Relaxed structures from a DFT study of the reaction SiH3CH3(g) → SiH2CH3* + H* (dissociative adsorption; SiH2CH3 goes to the Ga atom and H to the Ge atom) at the two atoms of one dimer (bare Ge and bare Ga) on clean Ge(001)-2×1

They can include metastable forms and reference structures, such as a clean host or a free molecule. Learned potentials proposed many of the starting structures, and made any amorphous part.

A slab (CGaGe111H38Si, net moment 1 μB), relaxed in r2SCAN+rVV10 with the first 64 atoms held:
152
Lattice="16.001 0 0 0 16.001 0 0 0 27.5" pbc="T T F"
H 2 0.829 6
H 6 0.829 6
H 10.001 0.829 6
H 14.001 0.829 6
H 2 3.171 6
H 6 3.171 6
H 10.001 3.171 6
H 14.001 3.171 6
H 2 4.829 6
H 6 4.829 6
H 10.001 4.829 6
H 14.001 4.829 6
H 2 7.171 6
H 6 7.171 6
H 10.001 7.171 6
H 14.001 7.171 6
H 2 8.83 6
H 6 8.83 6
H 10.001 8.83 6
H 14.001 8.83 6
H 2 11.172 6
H 6 11.172 6
H 10.001 11.172 6
H 14.001 11.172 6
H 2 12.83 6
H 6 12.83 6
H 10.001 12.83 6
H 14.001 12.83 6
H 2 15.172 6
H 6 15.172 6
H 10.001 15.172 6
H 14.001 15.172 6
Ge 2 2 7
Ge 6 2 7
Ge 10.001 2 7
Ge 14.001 2 7
Ge 2 6 7
Ge 6 6 7
Ge 10.001 6 7
Ge 14.001 6 7
Ge 2 10.001 7
Ge 6 10.001 7
Ge 10.001 10.001 7
Ge 14.001 10.001 7
Ge 2 14.001 7
Ge 6 14.001 7
Ge 10.001 14.001 7
Ge 14.001 14.001 7
Ge 0 2 8.414
Ge 4 2 8.414
Ge 8.001 2 8.414
Ge 12.001 2 8.414
Ge 0 6 8.414
Ge 4 6 8.414
Ge 8.001 6 8.414
Ge 12.001 6 8.414
Ge 0 10.001 8.414
Ge 4 10.001 8.414
Ge 8.001 10.001 8.414
Ge 12.001 10.001 8.414
Ge 0 14.001 8.414
Ge 4 14.001 8.414
Ge 8.001 14.001 8.414
Ge 12.001 14.001 8.414
Ge 4.064 0 9.822
Ge 7.988 0 9.825
Ge 12.065 0 9.823
Ge 15.988 0 9.825
Ge 4.017 3.998 9.822
Ge 7.944 4.001 9.828
Ge 12.01 3.999 9.824
Ge 15.944 3.997 9.816
Ge 4.066 8.001 9.824
Ge 7.985 8 9.829
Ge 12.047 8 9.828
Ge 15.983 8.001 9.828
Ge 4.016 12.001 9.822
Ge 7.944 12.001 9.827
Ge 12.011 12.002 9.824
Ge 15.945 12.005 9.816
Ge 2.033 0.001 11.143
Ge 10.036 -0.001 11.144
Ge 1.971 3.997 11.138
Ge 2.032 8.001 11.142
Ge 1.97 12.001 11.141
Ge 9.973 4.01 11.161
Ge 10.021 7.996 11.166
Ge 9.973 11.988 11.158
Ge 6.028 0.001 11.327
Ge 14.031 0.002 11.33
Ge 5.971 4.003 11.327
Ge 13.978 3.989 11.311
Ge 6.027 8 11.337
Ge 14.016 8.001 11.326
Ge 5.971 11.999 11.326
Ge 13.979 12.017 11.308
Ge 1.998 2.001 12.534
Ge 9.996 1.997 12.537
Ge 2.001 5.996 12.525
Ge 1.998 10.002 12.532
Ge 2 14 12.529
Ge 9.997 13.999 12.534
Ge 9.97 6.003 12.563
Ge 9.964 9.992 12.557
Ge 5.994 2.001 12.785
Ge 14 2.001 12.79
Ge 6.005 5.993 12.796
Ge 14.015 5.983 12.764
Ge 6.005 10.009 12.792
Ge 14.015 10.023 12.757
Ge 5.995 14.002 12.784
Ge 14.001 14.003 12.79
Ge 11.916 1.841 14.133
Ge 3.911 1.877 14.128
Ge 0.084 2.136 14.13
Ge 8.076 2.122 14.127
Ge 0.09 5.87 14.112
Ge 8.077 5.91 14.147
Ge 11.952 5.983 14.117
Ge 3.912 6.131 14.118
Ge 3.915 9.873 14.119
Ge 11.947 10.017 14.1
Ge 0.082 10.137 14.122
Ge 8.076 10.088 14.145
Ge 0.089 13.878 14.125
Ge 8.078 13.879 14.124
Ge 3.912 14.134 14.125
Ge 11.917 14.162 14.133
Ge 0.987 0.007 14.914
Ge 8.979 0 14.919
Ge 10.955 3.929 14.907
Ge 3.01 4.007 14.916
Ge 0.982 8.004 14.899
Ge 3.019 12.001 14.91
Ge 10.953 12.073 14.899
Ga 11.024 8.001 15.124
Ge 8.559 8 15.363
Ge 3.377 0.003 15.739
Ge 0.615 4.01 15.742
Ge 8.578 4.003 15.727
Ge 3.37 8.003 15.73
Ge 0.628 12.007 15.735
Ge 8.579 11.996 15.722
Ge 11.371 0.001 15.754
H 14.105 7.694 16.266
H 13.547 10.612 16.83
H 11.816 8.05 16.94
Si 13.271 8.223 17.373
C 13.602 10.012 17.74
H 14.607 10.129 18.151
H 12.888 10.409 18.463
H 13.396 7.346 18.563

A slab (CGaGe111H38Si, net moment 1 μB), relaxed in r2SCAN+rVV10 with the first 64 atoms held:
152
Lattice="16.001 0 0 0 16.001 0 0 0 27.5" pbc="T T F"
H 2 0.829 6
H 6 0.829 6
H 10.001 0.829 6
H 14.001 0.829 6
H 2 3.171 6
H 6 3.171 6
H 10.001 3.171 6
H 14.001 3.171 6
H 2 4.829 6
H 6 4.829 6
H 10.001 4.829 6
H 14.001 4.829 6
H 2 7.171 6
H 6 7.171 6
H 10.001 7.171 6
H 14.001 7.171 6
H 2 8.83 6
H 6 8.83 6
H 10.001 8.83 6
H 14.001 8.83 6
H 2 11.172 6
H 6 11.172 6
H 10.001 11.172 6
H 14.001 11.172 6
H 2 12.83 6
H 6 12.83 6
H 10.001 12.83 6
H 14.001 12.83 6
H 2 15.172 6
H 6 15.172 6
H 10.001 15.172 6
H 14.001 15.172 6
Ge 2 2 7
Ge 6 2 7
Ge 10.001 2 7
Ge 14.001 2 7
Ge 2 6 7
Ge 6 6 7
Ge 10.001 6 7
Ge 14.001 6 7
Ge 2 10.001 7
Ge 6 10.001 7
Ge 10.001 10.001 7
Ge 14.001 10.001 7
Ge 2 14.001 7
Ge 6 14.001 7
Ge 10.001 14.001 7
Ge 14.001 14.001 7
Ge 0 2 8.414
Ge 4 2 8.414
Ge 8.001 2 8.414
Ge 12.001 2 8.414
Ge 0 6 8.414
Ge 4 6 8.414
Ge 8.001 6 8.414
Ge 12.001 6 8.414
Ge 0 10.001 8.414
Ge 4 10.001 8.414
Ge 8.001 10.001 8.414
Ge 12.001 10.001 8.414
Ge 0 14.001 8.414
Ge 4 14.001 8.414
Ge 8.001 14.001 8.414
Ge 12.001 14.001 8.414
Ge 4.063 0 9.822
Ge 7.987 0 9.825
Ge 12.064 0 9.823
Ge 15.987 0 9.825
Ge 4.018 3.997 9.818
Ge 7.947 4.001 9.829
Ge 12.009 3.999 9.824
Ge 15.943 3.997 9.816
Ge 4.068 8.001 9.822
Ge 7.987 8.001 9.832
Ge 12.044 8.001 9.828
Ge 15.982 8.001 9.827
Ge 4.015 12.002 9.822
Ge 7.945 12 9.829
Ge 12.008 12.002 9.824
Ge 15.942 12.004 9.817
Ge 2.032 0 11.144
Ge 10.034 0.002 11.144
Ge 1.974 3.993 11.133
Ge 2.033 8.002 11.136
Ge 1.968 12.001 11.14
Ge 9.976 4.015 11.164
Ge 10.023 8.004 11.173
Ge 9.974 11.987 11.163
Ge 6.027 0 11.328
Ge 14.03 0.001 11.33
Ge 5.97 4.001 11.323
Ge 13.976 3.988 11.311
Ge 6.027 8 11.336
Ge 14.014 8.002 11.326
Ge 5.968 12 11.324
Ge 13.975 12.015 11.311
Ge 1.997 2.001 12.533
Ge 9.995 2 12.536
Ge 2.008 5.994 12.512
Ge 1.999 10.001 12.53
Ge 1.996 13.999 12.531
Ge 9.995 14.004 12.532
Ge 9.971 6.009 12.569
Ge 9.971 9.996 12.574
Ge 5.993 2.001 12.784
Ge 13.998 2.001 12.79
Ge 6.002 5.988 12.789
Ge 14.011 5.983 12.762
Ge 6.002 10.011 12.789
Ge 14.009 10.021 12.763
Ge 5.993 14 12.784
Ge 13.997 14.003 12.792
Ge 11.913 1.843 14.135
Ge 3.91 1.873 14.128
Ge 0.083 2.13 14.128
Ge 8.076 2.122 14.126
Ge 0.1 5.864 14.092
Ge 8.069 5.907 14.141
Ge 11.952 5.992 14.132
Ge 3.912 6.128 14.113
Ge 3.914 9.872 14.118
Ge 11.956 10.019 14.137
Ge 0.082 10.133 14.118
Ge 8.067 10.091 14.143
Ge 0.084 13.871 14.128
Ge 8.076 13.877 14.124
Ge 3.908 14.128 14.126
Ge 11.911 14.164 14.132
Ge 0.984 0 14.914
Ge 8.977 -0.001 14.916
Ge 10.951 3.931 14.907
Ge 3.011 4.004 14.912
Ge 0.985 7.999 14.89
Ge 3.012 11.996 14.914
Ge 10.948 12.077 14.904
Ga 10.991 8.008 15.129
Ge 8.532 7.999 15.355
Ge 3.374 0 15.738
Ge 0.615 4.011 15.73
Ge 8.573 4.005 15.726
Ge 3.372 7.999 15.727
Ge 0.619 11.998 15.737
Ge 8.572 11.996 15.725
Ge 11.368 0.002 15.755
H 14.317 6.99 16.3
H 11.605 8.121 17.004
C 14.233 7.361 17.323
H 14.584 8.395 17.343
H 11.904 5.889 17.833
Si 12.474 7.254 17.905
H 14.888 6.758 17.956
H 12.276 7.829 19.257

A slab (CGaGe111H38Si, net moment 1 μB), relaxed in r2SCAN+rVV10 with the first 64 atoms held:
152
Lattice="16.001 0 0 0 16.001 0 0 0 27.5" pbc="T T F"
H 2 0.829 6
H 6 0.829 6
H 10.001 0.829 6
H 14.001 0.829 6
H 2 3.171 6
H 6 3.171 6
H 10.001 3.171 6
H 14.001 3.171 6
H 2 4.829 6
H 6 4.829 6
H 10.001 4.829 6
H 14.001 4.829 6
H 2 7.171 6
H 6 7.171 6
H 10.001 7.171 6
H 14.001 7.171 6
H 2 8.83 6
H 6 8.83 6
H 10.001 8.83 6
H 14.001 8.83 6
H 2 11.172 6
H 6 11.172 6
H 10.001 11.172 6
H 14.001 11.172 6
H 2 12.83 6
H 6 12.83 6
H 10.001 12.83 6
H 14.001 12.83 6
H 2 15.172 6
H 6 15.172 6
H 10.001 15.172 6
H 14.001 15.172 6
Ge 2 2 7
Ge 6 2 7
Ge 10.001 2 7
Ge 14.001 2 7
Ge 2 6 7
Ge 6 6 7
Ge 10.001 6 7
Ge 14.001 6 7
Ge 2 10.001 7
Ge 6 10.001 7
Ge 10.001 10.001 7
Ge 14.001 10.001 7
Ge 2 14.001 7
Ge 6 14.001 7
Ge 10.001 14.001 7
Ge 14.001 14.001 7
Ge 0 2 8.414
Ge 4 2 8.414
Ge 8.001 2 8.414
Ge 12.001 2 8.414
Ge 0 6 8.414
Ge 4 6 8.414
Ge 8.001 6 8.414
Ge 12.001 6 8.414
Ge 0 10.001 8.414
Ge 4 10.001 8.414
Ge 8.001 10.001 8.414
Ge 12.001 10.001 8.414
Ge 0 14.001 8.414
Ge 4 14.001 8.414
Ge 8.001 14.001 8.414
Ge 12.001 14.001 8.414
Ge 4.062 0 9.82
Ge 7.986 0 9.824
Ge 12.066 0 9.822
Ge 15.989 0.001 9.825
Ge 4.016 3.999 9.822
Ge 7.946 4.003 9.831
Ge 12.012 3.999 9.823
Ge 15.946 3.996 9.815
Ge 4.065 8 9.824
Ge 7.985 8 9.833
Ge 12.045 8 9.83
Ge 15.983 8.001 9.828
Ge 4.016 12.002 9.821
Ge 7.946 11.999 9.83
Ge 12.012 12.002 9.823
Ge 15.946 12.005 9.814
Ge 2.033 0.003 11.145
Ge 10.035 -0.002 11.139
Ge 1.971 4 11.141
Ge 2.031 8.002 11.142
Ge 1.971 12.003 11.139
Ge 9.978 4.012 11.163
Ge 10.022 7.999 11.175
Ge 9.977 11.987 11.162
Ge 6.026 0 11.325
Ge 14.031 0.001 11.329
Ge 5.969 4.003 11.326
Ge 13.98 3.984 11.306
Ge 6.025 7.998 11.338
Ge 14.015 8.001 11.326
Ge 5.969 12 11.324
Ge 13.979 12.019 11.306
Ge 2 2.003 12.535
Ge 9.999 1.995 12.532
Ge 1.999 6 12.528
Ge 1.997 10.004 12.529
Ge 1.999 14.001 12.53
Ge 9.996 14.002 12.532
Ge 9.97 6.005 12.578
Ge 9.97 9.992 12.578
Ge 5.99 1.999 12.78
Ge 14.002 2 12.789
Ge 5.998 5.99 12.798
Ge 14.02 5.976 12.757
Ge 5.996 10.01 12.789
Ge 14.018 10.026 12.753
Ge 5.991 14.002 12.782
Ge 14.002 14.003 12.791
Ge 11.917 1.839 14.131
Ge 3.912 1.875 14.13
Ge 0.086 2.13 14.129
Ge 8.074 2.117 14.115
Ge 0.085 5.861 14.116
Ge 11.978 5.969 14.141
Ge 3.908 6.13 14.121
Ge 3.91 9.874 14.12
Ge 11.978 10.037 14.141
Ge 0.081 10.14 14.116
Ge 8.06 10.097 14.145
Ge 0.088 13.872 14.126
Ge 8.075 13.881 14.119
Ge 3.909 14.13 14.127
Ge 11.915 14.166 14.13
Ge 8.065 5.905 14.15
Ge 0.987 0.001 14.913
Ge 8.978 0 14.915
Ge 10.943 3.923 14.9
Ge 3.015 4.005 14.921
Ge 0.963 8.002 14.89
Ge 3.011 12 14.913
Ge 10.943 12.082 14.901
Ga 10.96 8.004 14.991
Ge 8.533 8.002 15.353
Ge 3.377 0.001 15.74
Ge 0.619 4.001 15.744
Ge 8.567 3.995 15.72
Ge 3.347 8 15.719
Ge 0.619 12.001 15.74
Ge 8.567 12.002 15.724
Ge 11.369 0.002 15.755
H 5.991 6.176 16.653
H 7.889 6.188 18.131
Si 6.416 6.381 18.066
H 6.403 8.857 18.071
C 5.946 8.078 18.684
H 4.864 8.217 18.656
H 5.77 5.321 18.885
H 6.283 8.215 19.713

A slab (CGaGe111H38Si, net moment 1 μB), relaxed in r2SCAN+rVV10 with the first 64 atoms held:
152
Lattice="16.001 0 0 0 16.001 0 0 0 27.5" pbc="T T F"
H 2 0.829 6
H 6 0.829 6
H 10.001 0.829 6
H 14.001 0.829 6
H 2 3.171 6
H 6 3.171 6
H 10.001 3.171 6
H 14.001 3.171 6
H 2 4.829 6
H 6 4.829 6
H 10.001 4.829 6
H 14.001 4.829 6
H 2 7.171 6
H 6 7.171 6
H 10.001 7.171 6
H 14.001 7.171 6
H 2 8.83 6
H 6 8.83 6
H 10.001 8.83 6
H 14.001 8.83 6
H 2 11.172 6
H 6 11.172 6
H 10.001 11.172 6
H 14.001 11.172 6
H 2 12.83 6
H 6 12.83 6
H 10.001 12.83 6
H 14.001 12.83 6
H 2 15.172 6
H 6 15.172 6
H 10.001 15.172 6
H 14.001 15.172 6
Ge 2 2 7
Ge 6 2 7
Ge 10.001 2 7
Ge 14.001 2 7
Ge 2 6 7
Ge 6 6 7
Ge 10.001 6 7
Ge 14.001 6 7
Ge 2 10.001 7
Ge 6 10.001 7
Ge 10.001 10.001 7
Ge 14.001 10.001 7
Ge 2 14.001 7
Ge 6 14.001 7
Ge 10.001 14.001 7
Ge 14.001 14.001 7
Ge 0 2 8.414
Ge 4 2 8.414
Ge 8.001 2 8.414
Ge 12.001 2 8.414
Ge 0 6 8.414
Ge 4 6 8.414
Ge 8.001 6 8.414
Ge 12.001 6 8.414
Ge 0 10.001 8.414
Ge 4 10.001 8.414
Ge 8.001 10.001 8.414
Ge 12.001 10.001 8.414
Ge 0 14.001 8.414
Ge 4 14.001 8.414
Ge 8.001 14.001 8.414
Ge 12.001 14.001 8.414
Ge 4.056 0.002 9.817
Ge 12.066 -0.001 9.821
Ge 15.99 0.003 9.819
Ge 4.015 4.001 9.827
Ge 7.944 4 9.832
Ge 12.009 3.994 9.826
Ge 15.938 4 9.822
Ge 4.061 7.999 9.821
Ge 7.988 8.003 9.832
Ge 12.058 8.003 9.825
Ge 15.986 7.999 9.827
Ge 4.015 12.001 9.823
Ge 7.948 12 9.827
Ge 12.018 12.001 9.821
Ge 15.941 12.002 9.821
Ge 7.984 15.999 9.824
Ge 2.03 0.004 11.144
Ge 10.032 0.007 11.141
Ge 1.966 4.004 11.145
Ge 2.033 7.999 11.144
Ge 1.97 11.999 11.144
Ge 9.974 4.011 11.162
Ge 10.032 7.981 11.157
Ge 9.982 11.971 11.153
Ge 6.019 0.016 11.319
Ge 14.036 0.013 11.321
Ge 5.971 4.014 11.333
Ge 13.969 4.004 11.322
Ge 6.022 7.986 11.328
Ge 14.026 7.991 11.326
Ge 5.976 11.993 11.325
Ge 13.974 12.001 11.322
Ge 1.996 2.003 12.534
Ge 10.003 1.993 12.547
Ge 1.997 6.002 12.541
Ge 1.993 10.001 12.534
Ge 1.999 14.002 12.528
Ge 10.025 13.984 12.517
Ge 9.984 5.995 12.556
Ge 10.005 9.991 12.556
Ge 5.987 2.008 12.786
Ge 13.998 2.008 12.788
Ge 6.02 6 12.815
Ge 13.972 5.991 12.791
Ge 5.977 9.995 12.783
Ge 13.994 9.998 12.773
Ge 5.956 14.01 12.761
Ge 14.022 14.015 12.771
Ge 3.905 1.882 14.129
Ge 11.917 1.885 14.141
Ge 0.081 2.137 14.129
Ge 8.065 2.177 14.135
Ge 0.067 5.868 14.118
Ge 8.12 5.952 14.124
Ge 3.917 6.138 14.131
Ge 3.901 9.865 14.133
Ge 8.072 9.908 14.085
Ge 11.937 9.853 14.14
Ge 0.072 10.128 14.114
Ge 0.092 13.878 14.122
Ge 8.058 14.009 14.058
Ge 3.897 14.134 14.137
Ge 11.947 14.212 14.114
Ge 11.904 6.104 14.151
Ge 11.183 12.034 14.827
Ge 0.983 0.009 14.914
Ge 9.008 0.083 14.933
Ge 3.008 4.014 14.917
Ge 10.973 3.997 14.896
Ge 0.961 7.996 14.904
Ge 3.003 11.997 14.916
Ge 8.75 11.98 15.245
Ge 8.668 7.953 15.44
Ga 11.16 7.984 15.606
Ge 3.373 0.012 15.746
Ge 0.615 4.008 15.74
Ge 8.597 4.052 15.72
Ge 3.347 7.997 15.746
Ge 0.605 11.998 15.732
Ge 11.402 0.029 15.761
H 5.956 9.965 16.855
H 11.815 8.021 17.014
H 6.207 6.931 17.147
Si 7.283 7.935 17.383
C 6.529 9.617 17.719
H 7.303 10.358 17.932
H 8.076 7.48 18.556
H 5.853 9.569 18.575

A slab (CGaGe111H38Si, net moment 1 μB), relaxed in r2SCAN+rVV10 with the first 64 atoms held:
152
Lattice="16.001 0 0 0 16.001 0 0 0 27.5" pbc="T T F"
H 2 0.829 6
H 6 0.829 6
H 10.001 0.829 6
H 14.001 0.829 6
H 2 3.171 6
H 6 3.171 6
H 10.001 3.171 6
H 14.001 3.171 6
H 2 4.829 6
H 6 4.829 6
H 10.001 4.829 6
H 14.001 4.829 6
H 2 7.171 6
H 6 7.171 6
H 10.001 7.171 6
H 14.001 7.171 6
H 2 8.83 6
H 6 8.83 6
H 10.001 8.83 6
H 14.001 8.83 6
H 2 11.172 6
H 6 11.172 6
H 10.001 11.172 6
H 14.001 11.172 6
H 2 12.83 6
H 6 12.83 6
H 10.001 12.83 6
H 14.001 12.83 6
H 2 15.172 6
H 6 15.172 6
H 10.001 15.172 6
H 14.001 15.172 6
Ge 2 2 7
Ge 6 2 7
Ge 10.001 2 7
Ge 14.001 2 7
Ge 2 6 7
Ge 6 6 7
Ge 10.001 6 7
Ge 14.001 6 7
Ge 2 10.001 7
Ge 6 10.001 7
Ge 10.001 10.001 7
Ge 14.001 10.001 7
Ge 2 14.001 7
Ge 6 14.001 7
Ge 10.001 14.001 7
Ge 14.001 14.001 7
Ge 0 2 8.414
Ge 4 2 8.414
Ge 8.001 2 8.414
Ge 12.001 2 8.414
Ge 0 6 8.414
Ge 4 6 8.414
Ge 8.001 6 8.414
Ge 12.001 6 8.414
Ge 0 10.001 8.414
Ge 4 10.001 8.414
Ge 8.001 10.001 8.414
Ge 12.001 10.001 8.414
Ge 0 14.001 8.414
Ge 4 14.001 8.414
Ge 8.001 14.001 8.414
Ge 12.001 14.001 8.414
Ge 4.056 0.003 9.817
Ge 12.067 -0.001 9.82
Ge 15.99 0.002 9.819
Ge 4.014 4 9.827
Ge 7.943 4 9.831
Ge 12.007 3.996 9.827
Ge 15.937 3.999 9.821
Ge 4.062 7.999 9.821
Ge 7.989 8.003 9.832
Ge 12.057 8.002 9.826
Ge 15.986 7.999 9.827
Ge 4.015 12 9.823
Ge 7.949 12 9.827
Ge 12.019 12.002 9.821
Ge 15.942 12.002 9.821
Ge 7.985 15.999 9.823
Ge 2.03 0.003 11.143
Ge 10.033 0.006 11.138
Ge 1.965 4.003 11.143
Ge 2.033 7.998 11.144
Ge 1.971 11.997 11.145
Ge 9.971 4.017 11.165
Ge 10.033 7.983 11.162
Ge 9.983 11.976 11.151
Ge 6.02 0.016 11.316
Ge 14.036 0.012 11.321
Ge 5.97 4.014 11.332
Ge 13.969 4.002 11.32
Ge 6.022 7.986 11.328
Ge 14.025 7.992 11.326
Ge 5.976 11.991 11.325
Ge 13.975 12.002 11.322
Ge 1.996 2.001 12.533
Ge 10.002 1.995 12.538
Ge 1.993 6 12.539
Ge 1.997 9.999 12.537
Ge 1.999 14.002 12.526
Ge 10.02 13.986 12.518
Ge 9.976 5.998 12.567
Ge 10.008 10 12.554
Ge 5.988 2.009 12.785
Ge 13.998 2.007 12.788
Ge 6.016 5.999 12.814
Ge 13.972 5.988 12.787
Ge 5.979 9.993 12.783
Ge 13.997 10.001 12.773
Ge 5.957 14.01 12.757
Ge 14.021 14.014 12.773
Ge 3.905 1.88 14.128
Ge 11.914 1.881 14.135
Ge 0.081 2.134 14.129
Ge 8.068 2.172 14.128
Ge 0.064 5.865 14.117
Ge 8.106 5.948 14.141
Ge 3.913 6.136 14.127
Ge 11.907 6.1 14.149
Ge 3.907 9.86 14.136
Ge 8.076 9.914 14.081
Ge 11.94 9.858 14.139
Ge 0.075 10.127 14.116
Ge 0.093 13.875 14.124
Ge 8.053 14.005 14.06
Ge 3.898 14.134 14.131
Ge 11.944 14.208 14.112
Ge 11.173 12.034 14.827
Ge 0.985 0.007 14.914
Ge 9.006 0.078 14.931
Ge 3.007 4.012 14.914
Ge 10.976 3.993 14.893
Ge 0.962 7.993 14.901
Ge 3.011 11.994 14.909
Ge 8.741 11.981 15.258
Ge 8.674 7.961 15.429
Ga 11.165 7.982 15.592
Ge 3.376 0.008 15.744
Ge 0.616 4.007 15.739
Ge 8.6 4.04 15.72
Ge 3.347 7.994 15.747
Ge 0.618 11.996 15.732
Ge 11.4 0.026 15.759
H 11.815 8.016 17.005
H 6.111 8.623 17.204
Si 7.493 8.14 17.485
H 7.385 6.79 18.102
H 8.447 10.318 18.188
C 8.378 9.324 18.634
H 9.392 8.975 18.838
H 7.848 9.414 19.584

A slab (CGaGe111H38Si, net moment 1 μB), relaxed in r2SCAN+rVV10 with the first 64 atoms held:
152
Lattice="16.001 0 0 0 16.001 0 0 0 27.5" pbc="T T F"
H 2 0.829 6
H 6 0.829 6
H 10.001 0.829 6
H 14.001 0.829 6
H 2 3.171 6
H 6 3.171 6
H 10.001 3.171 6
H 14.001 3.171 6
H 2 4.829 6
H 6 4.829 6
H 10.001 4.829 6
H 14.001 4.829 6
H 2 7.171 6
H 6 7.171 6
H 10.001 7.171 6
H 14.001 7.171 6
H 2 8.83 6
H 6 8.83 6
H 10.001 8.83 6
H 14.001 8.83 6
H 2 11.172 6
H 6 11.172 6
H 10.001 11.172 6
H 14.001 11.172 6
H 2 12.83 6
H 6 12.83 6
H 10.001 12.83 6
H 14.001 12.83 6
H 2 15.172 6
H 6 15.172 6
H 10.001 15.172 6
H 14.001 15.172 6
Ge 2 2 7
Ge 6 2 7
Ge 10.001 2 7
Ge 14.001 2 7
Ge 2 6 7
Ge 6 6 7
Ge 10.001 6 7
Ge 14.001 6 7
Ge 2 10.001 7
Ge 6 10.001 7
Ge 10.001 10.001 7
Ge 14.001 10.001 7
Ge 2 14.001 7
Ge 6 14.001 7
Ge 10.001 14.001 7
Ge 14.001 14.001 7
Ge 0 2 8.414
Ge 4 2 8.414
Ge 8.001 2 8.414
Ge 12.001 2 8.414
Ge 0 6 8.414
Ge 4 6 8.414
Ge 8.001 6 8.414
Ge 12.001 6 8.414
Ge 0 10.001 8.414
Ge 4 10.001 8.414
Ge 8.001 10.001 8.414
Ge 12.001 10.001 8.414
Ge 0 14.001 8.414
Ge 4 14.001 8.414
Ge 8.001 14.001 8.414
Ge 12.001 14.001 8.414
Ge 7.984 0.002 9.822
Ge 12.067 0 9.82
Ge 4.015 4 9.824
Ge 7.948 4.002 9.827
Ge 12.019 3.999 9.821
Ge 15.943 3.999 9.82
Ge 4.061 8.002 9.821
Ge 7.989 7.998 9.833
Ge 12.057 7.998 9.827
Ge 15.985 8.002 9.827
Ge 4.015 12 9.827
Ge 7.944 12.001 9.832
Ge 12.008 12.005 9.826
Ge 15.937 12.002 9.821
Ge 4.056 15.998 9.816
Ge 15.989 15.999 9.819
Ge 1.971 4.002 11.145
Ge 2.033 8.003 11.144
Ge 1.966 11.996 11.143
Ge 2.03 15.998 11.142
Ge 10.033 15.99 11.137
Ge 9.983 4.024 11.151
Ge 10.031 8.02 11.164
Ge 9.973 11.984 11.164
Ge 5.976 4.01 11.325
Ge 13.976 4 11.321
Ge 6.022 8.016 11.328
Ge 14.025 8.01 11.327
Ge 5.971 11.987 11.333
Ge 13.969 12.001 11.319
Ge 6.02 15.985 11.316
Ge 14.036 15.99 11.321
Ge 1.998 1.998 12.528
Ge 10.023 2.011 12.514
Ge 1.996 6.002 12.534
Ge 1.994 10 12.542
Ge 1.997 13.999 12.529
Ge 10.003 14.004 12.539
Ge 10.009 6 12.557
Ge 9.977 10.005 12.568
Ge 5.955 1.991 12.755
Ge 14.021 1.989 12.772
Ge 5.978 6.009 12.783
Ge 13.998 6 12.773
Ge 6.018 10.002 12.814
Ge 13.972 10.015 12.786
Ge 5.988 13.993 12.786
Ge 13.999 13.996 12.789
Ge 11.943 1.799 14.111
Ge 3.899 1.868 14.132
Ge 8.053 1.991 14.058
Ge 0.091 2.125 14.126
Ge 0.076 5.873 14.114
Ge 3.904 6.143 14.135
Ge 8.072 6.092 14.086
Ge 11.943 6.149 14.14
Ge 3.916 9.866 14.13
Ge 0.062 10.135 14.117
Ge 8.109 10.058 14.141
Ge 8.069 13.827 14.128
Ge 0.085 13.866 14.126
Ge 3.904 14.123 14.127
Ge 11.915 14.126 14.136
Ge 11.908 9.909 14.151
Ge 11.177 3.975 14.832
Ge 3.011 4.008 14.908
Ge 0.96 8.008 14.899
Ge 3.008 11.99 14.914
Ge 10.975 12.015 14.895
Ge 9.007 15.921 14.932
Ge 0.985 15.994 14.913
Ge 8.741 4.02 15.25
Ge 8.682 8.046 15.431
Ga 11.172 8.026 15.592
Ge 0.619 4.005 15.733
Ge 3.343 8.008 15.747
Ge 0.616 11.995 15.738
Ge 8.6 11.963 15.726
Ge 3.375 15.994 15.744
Ge 11.401 15.981 15.76
H 11.819 7.986 17.006
H 6.056 7.814 17.231
Si 7.516 7.945 17.499
H 7.939 5.56 18.035
H 7.734 9.234 18.212
C 8.124 6.511 18.538
H 9.196 6.595 18.721
H 7.612 6.49 19.503
